Relaxed structures: Y2C3N6

In Y2C3N6, one Y atom in 6 was replaced by Rh or Ir. All runs used one cell of 33 atoms, in which the atoms and the lattice relaxed.

Rh substituting for Y in Y2C3N6 (P-1), 1 in 6, relaxed in r2SCAN (VASP) (doubtful: the result may have an error that comes from the set-up or the analysis):
33
Lattice="0.6323 3.6491 -5.1423 -7.2505 -1.8241 0.1648 -0.6434 7.3368 5.1696" pbc="T T T"
C -6.49 1.874 -4.748
N -6.469 1.851 -3.514
N -4.025 3.519 -3.513
Y -1.531 3.656 -2.872
Rh -4.6 1.847 -2.281
Y -5.09 5.381 -2.097
N -2.623 1.827 -1.651
N -2.634 5.478 -1.644
N -0.036 7.293 -1.106
N -0.358 3.611 -1.031
N -4.898 0.296 -0.787
N -4.946 3.386 -0.826
N -4.877 7.336 -0.659
C -2.48 1.832 -0.411
C -2.497 5.51 -0.411
C -2.397 9.161 -0.386
C -0.023 7.301 0.108
C -0.204 3.629 0.152
C -4.816 0.088 0.408
C -4.857 3.459 0.394
C -4.788 7.429 0.541
N -2.364 1.827 0.782
N -2.42 5.55 0.797
N -2.261 9.143 0.811
N -7.268 5.495 1.503
N -7.355 1.809 1.554
N -4.746 3.607 1.619
N -4.636 7.489 1.776
Y -2.264 3.676 2.299
Y -2.144 7.336 2.364
Y -5.663 5.609 3.063
N -3.212 5.532 3.527
N -0.582 7.402 4.167

Rh substituting for Y in Y2C3N6 (P-1), 1 in 6, relaxed in PBEsol (VASP) (doubtful: the result may have an error that comes from the set-up or the analysis):
33
Lattice="0.604 3.6104 -5.1255 -7.166 -1.8034 0.1359 -0.6185 7.265 5.1563" pbc="T T T"
C -6.421 1.855 -4.752
N -6.384 1.827 -3.513
N -3.994 3.46 -3.523
Y -1.537 3.616 -2.879
Rh -4.562 1.828 -2.289
Y -5.045 5.319 -2.106
N -2.611 1.812 -1.662
N -2.626 5.417 -1.657
N -0.054 7.218 -1.114
N -0.393 3.576 -1.038
N -4.851 0.331 -0.815
N -4.905 3.327 -0.842
N -4.829 7.256 -0.675
C -2.45 1.822 -0.418
C -2.472 5.455 -0.421
C -2.367 9.066 -0.392
C -0.211 3.593 0.147
C -0.024 7.228 0.106
C -4.766 0.098 0.381
C -4.802 3.415 0.381
C -4.729 7.356 0.529
N -2.326 1.816 0.78
N -2.38 5.504 0.791
N -2.213 9.044 0.807
N -7.255 1.791 1.521
N -7.165 5.444 1.475
N -4.682 3.579 1.61
N -4.567 7.428 1.767
Y -2.235 3.643 2.286
Y -2.107 7.267 2.361
Y -5.586 5.557 3.04
N -3.172 5.482 3.501
N -0.562 7.332 4.157

Rh substituting for Y in Y2C3N6 (P-1), 1 in 6, relaxed in SG4 (VASP) (doubtful: the result may have an error that comes from the set-up or the analysis):
33
Lattice="0.6109 3.6124 -5.1178 -7.1733 -1.8047 0.1441 -0.6255 7.2717 5.1506" pbc="T T T"
C -6.421 1.856 -4.734
N -6.388 1.829 -3.499
N -3.994 3.464 -3.517
Y -1.535 3.618 -2.87
Rh -4.56 1.829 -2.283
Y -5.047 5.324 -2.096
N -2.609 1.813 -1.655
N -2.625 5.421 -1.649
N -0.05 7.226 -1.106
N -0.393 3.577 -1.03
N -4.85 0.33 -0.811
N -4.904 3.331 -0.84
N -4.83 7.264 -0.67
C -2.454 1.823 -0.414
C -2.476 5.458 -0.415
C -2.372 9.074 -0.386
C -0.025 7.235 0.11
C -0.217 3.594 0.152
C -4.767 0.099 0.383
C -4.804 3.416 0.381
C -4.732 7.363 0.532
N -2.333 1.818 0.782
N -2.386 5.508 0.794
N -2.221 9.052 0.811
N -7.27 1.792 1.532
N -7.179 5.449 1.486
N -4.69 3.578 1.607
N -4.574 7.433 1.767
Y -2.241 3.646 2.287
Y -2.113 7.273 2.362
Y -5.596 5.565 3.043
N -3.179 5.487 3.502
N -0.564 7.339 4.156

Ir substituting for Y in Y2C3N6 (P-1), 1 in 6, relaxed in r2SCAN (VASP) (doubtful: the result may have an error that comes from the set-up or the analysis):
33
Lattice="0.641 3.6441 -5.1371 -7.2621 -1.8216 0.1757 -0.6544 7.3351 5.1702" pbc="T T T"
C -6.482 1.87 -4.711
N -6.455 1.845 -3.474
N -4.043 3.502 -3.53
Y -1.531 3.65 -2.86
Ir -4.607 1.845 -2.283
Y -5.097 5.373 -2.089
N -2.618 1.823 -1.636
N -2.643 5.466 -1.638
N -0.033 7.279 -1.093
N -0.361 3.621 -1.02
N -4.896 0.333 -0.804
N -4.947 3.365 -0.828
N -4.876 7.323 -0.665
C -2.469 1.829 -0.396
C -2.507 5.503 -0.405
C -2.403 9.156 -0.371
C -0.028 7.291 0.121
C -0.212 3.641 0.164
C -4.831 0.105 0.39
C -4.865 3.452 0.393
C -4.797 7.416 0.536
N -2.356 1.826 0.797
N -2.431 5.55 0.803
N -2.267 9.138 0.826
N -7.293 5.492 1.528
N -7.381 1.825 1.577
N -4.76 3.617 1.616
N -4.656 7.482 1.771
Y -2.276 3.675 2.308
Y -2.151 7.333 2.377
Y -5.68 5.607 3.074
N -3.226 5.534 3.536
N -0.592 7.4 4.191

Ir substituting for Y in Y2C3N6 (P-1), 1 in 6, relaxed in PBEsol (VASP) (doubtful: the result may have an error that comes from the set-up or the analysis):
33
Lattice="0.6107 3.6088 -5.1247 -7.1765 -1.8023 0.1444 -0.6259 7.2623 5.1562" pbc="T T T"
C -6.416 1.856 -4.729
N -6.371 1.827 -3.488
N -4.009 3.446 -3.542
Y -1.536 3.612 -2.87
Ir -4.57 1.83 -2.294
Y -5.051 5.312 -2.106
N -2.634 5.407 -1.655
N -2.605 1.81 -1.648
N -0.051 7.2 -1.107
N -0.392 3.588 -1.031
N -4.849 0.362 -0.828
N -4.904 3.311 -0.841
N -4.83 7.243 -0.688
C -2.438 1.819 -0.405
C -2.481 5.448 -0.418
C -2.371 9.065 -0.383
C -0.027 7.216 0.113
C -0.216 3.605 0.154
C -4.779 0.11 0.366
C -4.809 3.411 0.382
C -4.737 7.344 0.516
N -2.317 1.814 0.793
N -2.389 5.502 0.793
N -2.215 9.04 0.816
N -7.277 1.804 1.538
N -7.187 5.441 1.491
N -4.697 3.59 1.61
N -4.585 7.424 1.755
Y -2.245 3.641 2.295
Y -2.112 7.263 2.368
Y -5.6 5.552 3.046
N -3.183 5.485 3.51
N -0.571 7.333 4.172

Ir substituting for Y in Y2C3N6 (P-1), 1 in 6, relaxed in SG4 (VASP) (doubtful: the result may have an error that comes from the set-up or the analysis):
33
Lattice="0.6161 3.6096 -5.1161 -7.1822 -1.8026 0.151 -0.6322 7.2674 5.1499" pbc="T T T"
C -6.415 1.857 -4.711
N -6.371 1.828 -3.474
N -4.009 3.446 -3.536
Y -1.534 3.613 -2.862
Ir -4.567 1.831 -2.288
Y -5.053 5.315 -2.097
N -2.603 1.81 -1.642
N -2.634 5.409 -1.647
N -0.048 7.207 -1.099
N -0.393 3.59 -1.024
N -4.847 0.364 -0.824
N -4.903 3.313 -0.839
N -4.83 7.249 -0.682
C -2.442 1.82 -0.4
C -2.486 5.45 -0.413
C -2.375 9.07 -0.377
C -0.029 7.22 0.117
C -0.222 3.608 0.159
C -4.78 0.11 0.366
C -4.81 3.411 0.382
C -4.74 7.35 0.519
N -2.322 1.816 0.795
N -2.396 5.505 0.795
N -2.221 9.046 0.819
N -7.29 1.807 1.547
N -7.198 5.443 1.5
N -4.702 3.589 1.607
N -4.592 7.428 1.755
Y -2.251 3.644 2.295
Y -2.118 7.267 2.369
Y -5.609 5.559 3.049
N -3.19 5.488 3.51
N -0.574 7.337 4.171
